Relaxed structures from a DFT study of CCHCC adsorbed on Al/Ir-terminated IrAl(110)

They can include metastable forms and reference structures, such as a clean host or a free molecule. Learned potentials proposed many of the starting structures, and made any amorphous part.

A slab (Al32C4HIr32), relaxed in rev-vdW-DF2 with the first 32 atoms held:
69
Lattice="10.4141 0 0 -3.4714 9.8185 0 0 0 22.5" pbc="T T F"
Ir 0.868 1.227 6
Al 3.471 1.227 6
Ir 6.075 1.227 6
Al 8.678 1.227 6
Al 0 3.682 6
Ir 2.603 3.682 6
Al 5.207 3.682 6
Ir 7.81 3.682 6
Ir -0.868 6.136 6
Al 1.736 6.136 6
Ir 4.339 6.136 6
Al 6.943 6.136 6
Al -1.736 8.591 6
Ir 0.868 8.591 6
Al 3.471 8.591 6
Ir 6.075 8.591 6
Al 0 0 8.126
Ir 2.603 0 8.126
Al 5.207 0 8.126
Ir 7.81 0 8.126
Ir -0.868 2.455 8.126
Al 1.736 2.455 8.126
Ir 4.339 2.455 8.126
Al 6.943 2.455 8.126
Al -1.736 4.909 8.126
Ir 0.868 4.909 8.126
Al 3.471 4.909 8.126
Ir 6.075 4.909 8.126
Ir -2.603 7.364 8.126
Al 0 7.364 8.126
Ir 2.603 7.364 8.126
Al 5.207 7.364 8.126
Al 3.473 1.235 10.236
Ir 6.085 1.204 10.204
Ir 0.836 1.262 10.216
Ir 2.601 3.688 10.196
Ir 7.855 3.66 10.237
Ir -0.885 6.145 10.216
Ir 4.344 6.144 10.198
Ir 0.872 8.581 10.197
Al 8.662 1.217 10.266
Al 0.017 3.707 10.268
Al 5.203 3.68 10.264
Al 1.732 6.132 10.264
Al 6.949 6.131 10.271
Al -1.722 8.583 10.274
Al 3.456 8.58 10.28
Ir 6.057 8.602 10.287
Ir 2.66 0.044 12.244
Ir 4.289 2.449 12.27
Ir 0.886 4.901 12.286
Ir 6.065 4.905 12.264
Ir 2.597 7.334 12.288
Ir 7.655 0.113 12.409
Ir 9.514 2.327 12.43
Ir -2.491 7.261 12.354
Al -3.296 9.768 12.381
Al 1.736 2.47 12.545
Al 6.793 2.516 12.472
Al -1.701 4.858 12.498
Al 5.164 7.323 12.465
Al 0.041 7.367 12.537
Al 3.475 4.891 12.565
Al 1.688 9.807 12.559
C 8.836 1.212 13.795
C 6.887 8.081 13.84
C 6.017 8.811 14.394
C 8.514 0.031 14.523
H 7.796 0.044 15.348

A slab (Al32C4HIr32), relaxed in rev-vdW-DF2 with the first 32 atoms held:
69
Lattice="10.4141 0 0 -3.4714 9.8185 0 0 0 22.5" pbc="T T F"
Ir 0.868 1.227 6
Al 3.471 1.227 6
Ir 6.075 1.227 6
Al 8.678 1.227 6
Al 0 3.682 6
Ir 2.603 3.682 6
Al 5.207 3.682 6
Ir 7.81 3.682 6
Ir -0.868 6.136 6
Al 1.736 6.136 6
Ir 4.339 6.136 6
Al 6.943 6.136 6
Al -1.736 8.591 6
Ir 0.868 8.591 6
Al 3.471 8.591 6
Ir 6.075 8.591 6
Al 0 0 8.126
Ir 2.603 0 8.126
Al 5.207 0 8.126
Ir 7.81 0 8.126
Ir -0.868 2.455 8.126
Al 1.736 2.455 8.126
Ir 4.339 2.455 8.126
Al 6.943 2.455 8.126
Al -1.736 4.909 8.126
Ir 0.868 4.909 8.126
Al 3.471 4.909 8.126
Ir 6.075 4.909 8.126
Ir -2.603 7.364 8.126
Al 0 7.364 8.126
Ir 2.603 7.364 8.126
Al 5.207 7.364 8.126
Ir 0.912 1.203 10.223
Ir 6.084 1.23 10.211
Ir 7.798 3.712 10.221
Ir -0.869 6.138 10.209
Ir 4.379 6.103 10.218
Ir 0.836 8.596 10.223
Ir 6.098 8.574 10.2
Al 3.485 1.222 10.251
Al 8.696 1.22 10.252
Al -0.003 3.681 10.255
Ir 2.634 3.656 10.254
Al 5.222 3.669 10.264
Al 1.734 6.138 10.253
Al 6.962 6.141 10.27
Al -1.733 8.575 10.288
Al 3.481 8.578 10.254
Ir -0.846 2.416 12.253
Ir 0.859 4.911 12.265
Ir -2.592 7.33 12.302
Ir 2.643 7.348 12.254
Ir 4.417 9.757 12.268
Ir 2.77 0.044 12.385
Ir 4.552 2.321 12.371
Ir 6.075 4.774 12.402
Al 7.088 2.343 12.526
Al 1.625 2.516 12.494
Al -1.719 4.861 12.536
Al 3.374 4.982 12.465
Al 5.225 7.311 12.508
Al 0.038 7.354 12.524
Al 1.887 9.714 12.539
Al -3.424 9.798 12.477
C 2.938 1.416 13.841
C 4.898 4.012 13.76
C 3.469 2.439 14.421
C 4.087 3.647 14.821
H 3.947 4.162 15.774

A slab (Al32C4HIr32), relaxed in rev-vdW-DF2 with the first 32 atoms held:
69
Lattice="10.4141 0 0 -3.4714 9.8185 0 0 0 22.5" pbc="T T F"
Ir 0.868 1.227 6
Al 3.471 1.227 6
Ir 6.075 1.227 6
Al 8.678 1.227 6
Al 0 3.682 6
Ir 2.603 3.682 6
Al 5.207 3.682 6
Ir 7.81 3.682 6
Ir -0.868 6.136 6
Al 1.736 6.136 6
Ir 4.339 6.136 6
Al 6.943 6.136 6
Al -1.736 8.591 6
Ir 0.868 8.591 6
Al 3.471 8.591 6
Ir 6.075 8.591 6
Al 0 0 8.126
Ir 2.603 0 8.126
Al 5.207 0 8.126
Ir 7.81 0 8.126
Ir -0.868 2.455 8.126
Al 1.736 2.455 8.126
Ir 4.339 2.455 8.126
Al 6.943 2.455 8.126
Al -1.736 4.909 8.126
Ir 0.868 4.909 8.126
Al 3.471 4.909 8.126
Ir 6.075 4.909 8.126
Ir -2.603 7.364 8.126
Al 0 7.364 8.126
Ir 2.603 7.364 8.126
Al 5.207 7.364 8.126
Ir 0.922 1.19 10.24
Ir 6.111 1.213 10.212
Ir 2.604 3.678 10.203
Al 5.216 3.687 10.241
Ir 7.824 3.673 10.195
Ir -0.856 6.127 10.191
Ir 4.321 6.133 10.211
Ir 6.064 8.615 10.226
Al 8.703 1.233 10.277
Al 3.479 1.256 10.274
Al 0.008 3.663 10.256
Al 1.739 6.128 10.294
Al 6.939 6.125 10.264
Al -1.745 8.569 10.265
Ir 0.849 8.612 10.256
Al 3.471 8.572 10.277
Al 5.175 0.148 12.34
Ir -0.838 2.451 12.276
Ir 4.387 2.519 12.265
Ir 0.857 4.848 12.286
Ir 6.096 4.861 12.277
Ir -2.581 7.308 12.265
Ir 2.715 7.29 12.359
Ir 4.384 9.679 12.394
Ir -0.9 9.773 12.434
Al 1.77 2.448 12.525
Al 6.999 2.454 12.502
Al 0.008 7.224 12.457
Al 5.302 7.256 12.515
Al 6.936 9.812 12.487
Al 3.475 4.894 12.566
Al 8.676 4.872 12.569
C 3.097 9.145 13.774
C -0.18 9.096 14.018
C 2.033 8.48 14.149
C 0.737 8.483 14.803
H 0.555 8.047 15.788

A slab (Al32C4HIr32), relaxed in rev-vdW-DF2 with the first 32 atoms held:
69
Lattice="10.4141 0 0 -3.4714 9.8185 0 0 0 22.5" pbc="T T F"
Ir 0.868 1.227 6
Al 3.471 1.227 6
Ir 6.075 1.227 6
Al 8.678 1.227 6
Al 0 3.682 6
Ir 2.603 3.682 6
Al 5.207 3.682 6
Ir 7.81 3.682 6
Ir -0.868 6.136 6
Al 1.736 6.136 6
Ir 4.339 6.136 6
Al 6.943 6.136 6
Al -1.736 8.591 6
Ir 0.868 8.591 6
Al 3.471 8.591 6
Ir 6.075 8.591 6
Al 0 0 8.126
Ir 2.603 0 8.126
Al 5.207 0 8.126
Ir 7.81 0 8.126
Ir -0.868 2.455 8.126
Al 1.736 2.455 8.126
Ir 4.339 2.455 8.126
Al 6.943 2.455 8.126
Al -1.736 4.909 8.126
Ir 0.868 4.909 8.126
Al 3.471 4.909 8.126
Ir 6.075 4.909 8.126
Ir -2.603 7.364 8.126
Al 0 7.364 8.126
Ir 2.603 7.364 8.126
Al 5.207 7.364 8.126
Al 3.503 1.232 10.238
Ir 6.123 1.2 10.232
Ir 0.879 1.255 10.187
Al 0 3.707 10.247
Ir 2.61 3.678 10.206
Ir 7.823 3.669 10.232
Ir 4.337 6.124 10.193
Ir -0.914 6.164 10.245
Ir 0.87 8.573 10.2
Ir 6.074 8.586 10.233
Al 8.691 1.249 10.268
Al 5.22 3.657 10.283
Al 1.719 6.115 10.266
Al 6.939 6.121 10.275
Al -1.724 8.6 10.273
Al 3.45 8.559 10.252
Ir 2.699 0.027 12.251
Ir 4.336 2.424 12.286
Ir 0.839 4.869 12.276
Ir 6.064 4.9 12.281
Ir 2.582 7.32 12.272
Ir 4.367 9.783 12.325
Al 0.218 0.11 12.385
Ir 9.57 2.363 12.37
Al 5.118 7.244 12.427
Ir -2.606 7.379 12.387
Al 5.246 -0.001 12.474
Al 3.443 4.863 12.524
Al 8.662 4.878 12.497
Al 0.011 7.342 12.497
Al 1.755 2.466 12.575
Al 6.717 2.641 13.034
C 8.238 1.628 13.767
C 6.722 8.301 13.756
C 5.766 9.19 13.965
C 8.301 0.356 14.447
H 7.6 0.084 15.243

A slab (Al32C4HIr32), relaxed in rev-vdW-DF2 with the first 32 atoms held:
69
Lattice="10.4141 0 0 -3.4714 9.8185 0 0 0 22.5" pbc="T T F"
Ir 0.868 1.227 6
Al 3.471 1.227 6
Ir 6.075 1.227 6
Al 8.678 1.227 6
Al 0 3.682 6
Ir 2.603 3.682 6
Al 5.207 3.682 6
Ir 7.81 3.682 6
Ir -0.868 6.136 6
Al 1.736 6.136 6
Ir 4.339 6.136 6
Al 6.943 6.136 6
Al -1.736 8.591 6
Ir 0.868 8.591 6
Al 3.471 8.591 6
Ir 6.075 8.591 6
Al 0 0 8.126
Ir 2.603 0 8.126
Al 5.207 0 8.126
Ir 7.81 0 8.126
Ir -0.868 2.455 8.126
Al 1.736 2.455 8.126
Ir 4.339 2.455 8.126
Al 6.943 2.455 8.126
Al -1.736 4.909 8.126
Ir 0.868 4.909 8.126
Al 3.471 4.909 8.126
Ir 6.075 4.909 8.126
Ir -2.603 7.364 8.126
Al 0 7.364 8.126
Ir 2.603 7.364 8.126
Al 5.207 7.364 8.126
Ir 6.08 1.219 10.248
Ir 2.616 3.683 10.203
Ir 7.835 3.662 10.214
Ir -0.861 6.136 10.207
Al 1.731 6.108 10.222
Ir 4.353 6.129 10.181
Al 6.965 6.151 10.235
Ir 0.859 8.591 10.197
Ir 6.087 8.583 10.215
Ir 0.871 1.226 10.27
Al 3.46 1.234 10.264
Al 8.683 1.207 10.271
Al -0.002 3.671 10.32
Al 5.206 3.712 10.258
Al -1.712 8.606 10.338
Al 3.503 8.554 10.261
Ir 2.593 7.211 12.238
Ir 4.249 2.486 12.306
Ir 0.884 4.938 12.291
Ir 6.13 5.012 12.254
Ir -2.571 7.324 12.304
Al 1.904 9.565 12.306
Ir 4.501 9.689 12.319
Ir 9.463 2.256 12.436
Al 6.78 2.641 12.366
Ir 2.778 0.173 12.462
Al 1.635 2.528 12.518
Al -1.684 4.874 12.516
Al 3.522 4.884 12.583
Al 5.202 7.324 12.572
Al -0.007 7.392 12.559
Al -3.29 9.743 12.557
C 4.424 1.033 13.665
C 8.026 1.629 13.756
C 6.891 1.075 14.064
C 5.556 0.573 14.364
H 2.035 9.517 15.028
